Relaxed structures: amorphous Zr58Hf27La15 oxide

A learned potential made each cell by melting and quenching, and DFT then relaxed it at 0 K.

A cell of the glass, with its volume free (Hf9La6O67Zr20), relaxed in r2SCAN+rVV10:
102
Lattice="10.9419 0 0 0 10.9419 0 0 0 10.9419" pbc="T T T"
O 4.136 3.141 0.216
O 7.137 4.791 0.721
O 8.606 10.535 0.654
O 1.514 3.212 0.805
O 8.964 7.154 0.762
O 0.107 0.428 0.989
O 5.796 10.596 1.044
O 9.485 2.55 1.053
O 6.504 7.474 1.05
O 3.219 0.853 1.23
O 1.871 9.219 1.335
Hf 10.744 4.156 1.408
O 0.611 6.219 1.359
Zr 5.36 1.742 1.509
Hf 2.364 7.291 1.739
O 3.382 5.538 1.831
Zr 9.238 0.774 2.203
O 4.227 8.244 2.162
Zr 7.767 6.238 2.284
O 4.953 3.565 2.432
Zr 2.857 3.701 2.408
Zr 1.565 10.884 2.376
Hf 5.956 9.029 2.451
O 7.229 1.545 2.617
O 9.162 4.668 2.601
O 0.914 4.157 3.179
O 10.685 10.767 3.353
O 2.2 1.815 3.612
O 5.001 1.596 3.719
O 2.196 7.272 3.725
O 6.678 7.593 3.716
O 8.215 10.356 3.704
O 6.774 4.953 3.766
O 9.098 6.836 3.845
O 9.6 2.205 3.878
O 5.351 10.149 3.983
O 2.37 10.191 4.203
O 3.328 4.387 4.349
Zr 8.493 3.914 4.424
Zr 6.815 0.664 4.517
Zr 5.279 3.576 4.452
Zr 0.53 2.674 4.647
La 0.361 6.367 4.631
La 4.324 6.832 4.609
Hf 3.702 0.596 4.859
Zr 9.744 10.452 5.198
O 7.017 2.686 5.264
O 10.262 4.298 5.324
Zr 8.023 7.139 5.518
O 0.078 8.919 5.496
O 0.319 0.856 5.643
O 3.729 8.555 5.944
O 3.996 2.438 5.953
O 8.246 0.657 6.112
O 4.997 4.896 6.069
O 5.297 0.302 6.192
Zr 1.961 9.394 6.203
O 7.924 5.1 6.283
O 1.363 3.184 6.44
O 8.453 8.946 6.352
O 9.888 6.807 6.528
O 6.226 7.09 6.537
O 2.209 5.916 6.565
O 2.684 0.294 6.825
Hf 3.168 4.181 6.83
La 5.669 9.143 7.42
O 9.972 2.437 7.548
Zr 0.847 1.442 7.561
Zr 6.343 5.116 7.622
Zr 7.948 1.929 7.71
O 1.2 8.206 7.67
Hf 4.62 1.482 7.783
La 10.123 4.829 7.819
Zr 10.06 8.515 7.782
O 10.646 10.534 7.838
O 5.871 3.038 7.857
O 6.476 0.549 8.373
O 2.879 2.694 8.419
O 4.029 5.301 8.473
Zr 2.604 6.894 8.519
O 3.715 8.617 8.563
O 8.007 3.914 8.715
O 9.226 6.959 9.023
O 0.907 5.944 9.19
O 6.471 6.353 9.257
O 8.528 9.475 9.265
O 8.713 1.272 9.524
O 4.019 0.639 9.557
O 0.947 1.073 9.574
O 6.101 9.162 9.843
O 0.014 8.779 10.035
Zr 10.268 10.707 10.112
Zr 7.614 7.726 10.194
Hf 7.103 10.939 10.255
Zr 2.645 2 10.412
O 9.893 4.734 10.591
Hf 10.651 6.84 10.573
O 3.031 7.13 10.644
Hf 8.183 3.418 10.698
La 3.802 9.517 10.697
O 6.667 1.985 10.921
La 4.87 5.398 10.938

A cell of the glass, with its volume free (Hf9La6O67Zr20), relaxed in r2SCAN+rVV10:
102
Lattice="10.9882 0 0 0 10.9882 0 0 0 10.9882" pbc="T T T"
O 3.007 8.964 0.044
Zr 0.824 2.24 0.29
La 7.186 5.273 0.313
O 8.006 3.096 0.478
O 8.95 9.334 0.626
Hf 10.769 10.321 0.642
O 9.5 6.434 0.654
O 3.976 6.823 1.137
O 6.571 7.339 1.32
Hf 2.012 7.769 1.321
O 10.694 3.803 1.403
O 2.425 2.322 1.482
La 3.383 4.444 1.682
O 7.822 0.707 1.799
O 0.447 8.871 1.83
O 1.235 5.871 1.852
O 10.97 1.225 2.048
Hf 9.025 2.51 2.139
O 5.638 4.95 2.22
La 8.848 7.736 2.536
O 8.268 4.436 2.567
O 2.983 0.261 2.834
O 5.645 9.15 2.806
Zr 5.119 7.14 2.921
O 3.023 8.296 3.124
O 9.195 9.918 3.337
Hf 1.68 1.638 3.364
Hf 0.249 4.854 3.366
O 2.019 3.752 3.556
Zr 7.524 0.069 3.793
O 7.824 2.229 3.832
Zr 4.192 10.05 3.824
O 10.334 3.066 3.881
Zr 6.797 4.406 3.878
O 3.709 5.884 3.904
O 5.515 0.686 3.996
O 9.947 6.196 4.012
O 6.799 6.578 4.127
O 4.943 3.542 4.583
O 1.027 0.206 4.654
O 0.695 8.227 4.968
Zr 10.51 9.91 4.992
O 1.305 5.679 5.073
Zr 2.632 7.407 5.095
O 4.462 8.443 5.225
O 6.931 9.657 5.226
O 8.919 0.487 5.396
O 2.703 2.205 5.359
Zr 3.058 4.382 5.419
Zr 4.777 1.765 5.538
Zr 9.186 2.519 5.501
O 9.126 8.336 5.488
O 7.912 4.14 5.6
O 3.639 10.898 5.826
Zr 7.176 7.659 5.883
Zr 10.493 6.799 6.036
O 0.145 2.092 6.274
O 3.723 6.034 6.473
O 6.564 1.726 6.576
O 10.168 4.806 6.643
Zr 1.62 0.595 6.761
O 6.458 5.816 6.853
O 2.491 8.384 6.888
O 0.053 10.377 6.926
Hf 4.227 9.463 7.216
O 4.347 3.089 7.282
O 8.649 6.839 7.262
La 7.587 10.649 7.314
O 1.951 4.41 7.384
O 6.034 8.433 7.374
Hf 8.171 4.868 7.521
O 9.067 2.761 7.648
Zr 0.258 3.404 7.715
O 0.223 7.397 7.884
O 5.151 0.133 8.148
Zr 4.992 6.424 8.068
O 1.771 2.001 8.405
O 2.57 10.342 8.365
Hf 5.786 2.181 8.457
Hf 3.094 3.654 8.927
O 6.987 3.784 8.914
O 3.995 8.072 8.922
Zr 1.684 8.423 8.869
O 8.077 9.636 9.218
O 7.322 1.166 9.422
O 9.188 5.123 9.432
O 4.254 5.175 9.41
La 9.331 7.794 9.474
Zr 8.768 2.643 9.711
O 6.339 6.906 9.707
O 10.761 3.284 9.76
O 4.388 2.372 9.913
O 0.149 9.3 9.916
La 3.585 0.184 10.391
O 1.216 6.891 10.439
O 1.925 4.058 10.593
O 9.651 1.038 10.774
Zr 5.118 8.058 10.849
O 1.363 0.387 10.884
Zr 0.018 5.282 10.898
O 5.724 9.988 10.949
Zr 7.628 10.711 10.932

A cell of the glass, with its volume free (Hf9La4O64Zr20), relaxed in r2SCAN+rVV10:
97
Lattice="10.8396 0 0 0 10.8396 0 0 0 10.8396" pbc="T T T"
O 4.39 5.365 0.019
La 7.221 4.6 0.128
O 10.297 0.873 0.257
Zr 2.568 4.186 0.35
O 3.342 2.249 0.598
O 4.667 10.17 0.585
O 6.582 6.813 1.035
O 1.169 5.603 1.137
Hf 2.912 9.278 1.109
Zr 9.881 9.841 1.068
O 7.932 10.174 1.122
Zr 1.282 1.289 1.297
O 9.153 5.918 1.318
Zr 10.298 4.133 1.434
O 5.966 1.481 1.492
O 0.995 8.389 1.471
Zr 4.725 5.991 1.938
O 6.046 4.318 2.068
O 1.221 3.107 2.181
O 3.989 7.906 2.188
O 2.482 0.007 2.409
O 3.479 4.407 2.35
O 10.763 0.065 2.601
O 9.215 3.176 2.728
Zr 7.883 6.959 2.661
O 9.539 8.327 2.794
Hf 6.727 10.823 2.757
Zr 5.179 2.782 2.957
Zr 0.683 6.96 2.96
O 6.713 8.747 3.029
O 0.013 5.08 3.423
O 4.875 10.445 3.536
O 5.817 6.512 3.629
Hf 1.94 4.173 3.82
O 2.283 6.265 3.818
O 3.363 2.294 3.931
O 8.091 5.39 3.901
O 6.57 1.539 4.087
O 8.282 10.469 4.114
Zr 5.062 8.421 4.235
Zr 10.275 9.853 4.24
Hf 3.085 0.271 4.329
Hf 9.474 3.923 4.605
O 5.298 3.922 4.653
O 0.525 2.856 4.81
O 0.461 8.144 4.751
O 3.172 9.026 4.767
O 1.165 0.075 5.086
Hf 6.46 5.454 5.326
O 9.1 2.04 5.496
O 2.541 4.208 5.708
Zr 7.689 0.622 5.796
O 7.889 6.896 5.933
O 5.904 9.71 5.914
O 5.347 7.155 6.022
O 10.545 5.099 6.091
O 3.606 1.06 6.201
Zr 0.108 1.505 6.226
Zr 4.136 3.093 6.23
O 8.014 4.248 6.195
Zr 2.001 8.158 6.197
O 9.776 10.519 6.156
O 6.075 1.678 6.828
Hf 6.919 8.236 7.044
O 5.572 4.501 7.06
O 2.413 6.49 7.088
Zr 9.103 5.785 7.343
O 3.301 9.364 7.413
Zr 1.428 4.632 7.543
O 7.789 10.071 7.498
Zr 4.829 10.813 7.477
O 0.467 2.824 7.744
O 0.746 8.723 7.757
Zr 7.088 3.176 7.934
O 3.292 3.673 7.965
O 8.866 7.774 7.999
Hf 9.718 9.599 8.079
O 8.669 1.936 8.186
O 0.286 0.352 8.396
La 4.312 5.976 8.478
O 10.636 5.522 8.625
O 7.743 4.983 8.69
O 5.968 7.745 8.692
O 3.489 0.698 8.921
Hf 2.046 10.117 8.898
O 5.901 10.812 9.204
Zr 10.249 2.162 9.484
O 2.184 5.316 9.48
O 6.02 2.848 9.656
O 2.654 8.444 10.038
La 0.662 7.043 10.101
O 9.945 9.087 10.061
Zr 4.905 1.273 10.508
O 0.92 3.017 10.605
La 6.4 8.921 10.607
O 9.186 3.448 10.664
O 1.804 10.682 10.813

A cell of the glass, with its volume free (Hf9La6O65Zr19), relaxed in r2SCAN+rVV10:
99
Lattice="10.8883 0 0 0 10.8883 0 0 0 10.8883" pbc="T T T"
Hf 8.164 0.395 0.047
O 4.66 2.821 0.03
O 6.202 10.392 0.247
La 0.758 5.742 0.346
O 7.058 2.02 0.448
Hf 9.342 8.33 0.424
La 2.299 9.421 0.384
O 9.592 2.09 0.74
O 9.303 6.244 0.945
O 9.793 10.334 0.947
O 2.979 4.382 1.139
Zr 5.938 8.418 1.131
Zr 5.371 1.178 1.249
Hf 5.128 4.49 1.232
O 0.282 8.092 1.421
O 7.224 4.69 1.482
Zr 0.168 0.928 1.656
O 5.195 6.513 1.779
O 7.852 8.626 1.989
O 2.017 2.04 2.062
O 2.852 8.075 2.161
O 7.164 0.483 2.505
O 5.493 2.949 2.54
O 1.473 10.4 2.52
La 8.049 2.675 2.606
O 0.62 4.778 2.683
O 4.421 0.209 2.77
La 8.036 6.349 3.028
Zr 2.364 3.807 3.129
O 5.372 8.653 3.057
O 10.182 1.596 3.347
Zr 1.016 8.361 3.331
O 4.08 4.959 3.523
Hf 3.973 7.076 3.494
Zr 2.817 0.45 3.854
Zr 6.754 9.939 3.868
O 10.165 7.182 4.015
O 9.141 4.397 4.053
O 1.965 6.801 4.224
O 3.459 2.354 4.317
O 10.741 9.602 4.462
Zr 0.062 5.33 4.597
Zr 5.149 3.503 4.731
O 7.507 8.016 4.66
O 2.953 9.496 4.787
O 6.917 2.58 4.909
O 6.549 5.163 4.882
O 1.659 4.205 5.033
O 8.422 10.434 5.039
Hf 10.211 0.666 5.104
O 4.845 7.421 5.336
O 1.311 0.892 5.537
O 5.665 10.369 5.496
Zr 9.37 8.52 5.616
Hf 8.267 3.84 5.885
O 8.65 6.147 6.094
O 9.095 1.981 6.161
Zr 6.685 6.754 6.168
Zr 4.221 9.17 6.34
O 10.3 4.396 6.535
O 4.485 3.674 6.629
O 10.69 7.529 6.853
O 10.312 10.35 6.922
O 7.807 8.627 7.132
La 7.611 0.334 7.219
O 3.214 10.736 7.336
La 1.977 3.841 7.372
Hf 1.164 0.267 7.524
O 7.088 4.141 7.528
O 3.026 7.845 7.619
Zr 9.789 5.873 7.889
O 5.586 7.05 7.856
O 0.493 2.019 8.05
O 5.591 9.798 8.147
O 5.891 1.639 8.402
O 0.933 5.751 8.358
Zr 1.085 7.866 8.415
Zr 5.343 3.623 8.493
O 7.999 6.499 8.686
O 3.195 2.153 8.819
O 3.647 4.843 8.822
Zr 4.402 0.442 8.904
Hf 6.896 8.301 8.95
O 1.349 9.774 9.033
Zr 3.972 6.77 9.096
O 8.803 1.212 9.21
O 9.459 4.414 9.555
Zr 10.323 2.5 9.714
O 10.372 7.475 9.698
O 8.313 9.506 9.824
O 5.863 5.015 10.142
O 2.263 7.302 10.141
O 1.123 3.682 10.164
O 4.899 8.2 10.243
Zr 7.881 5.405 10.49
O 0.987 1.154 10.675
Hf 2.606 2.518 10.825
O 7.294 7.386 10.825
O 3.693 0.467 10.851
